Relaxed crystal structures

LiMnSb (P4/nmm), relaxed in r2SCAN:
{"group": "P4/nmm", "origin": 2, "cell": {"a": 4.269, "c": 6.914}, "sites": [["Li", "2c", 0.25, 0.25, 0.337], ["Mn", "2a", 0.75, 0.25, 0], ["Sb", "2c", 0.25, 0.25, 0.7515]]}

LiMnSb (R-3m), relaxed in r2SCAN:
{"group": "R-3m", "cell": {"a": 4.557, "c": 22.69}, "sites": [["Li", "6c", 0, 0, 0.1257], ["Mn", "6c", 0, 0, 0.3722], ["Sb", "6c", 0, 0, 0.2522]]}

LiMnSb (P-3m1), relaxed in r2SCAN:
{"group": "P-3m1", "cell": {"a": 4.535, "c": 7.114}, "sites": [["Li", "1a", 0, 0, 0], ["Li", "1b", 0, 0, 0.5], ["Mn", "2d", "1/3", "2/3", 0.6325], ["Sb", "2d", "1/3", "2/3", 0.2449]]}

LiMnAs (R-3m), relaxed in r2SCAN:
{"group": "R-3m", "cell": {"a": 4.253, "c": 21.039}, "sites": [["Li", "6c", 0, 0, 0.1264], ["Mn", "6c", 0, 0, 0.3728], ["As", "6c", 0, 0, 0.2529]]}
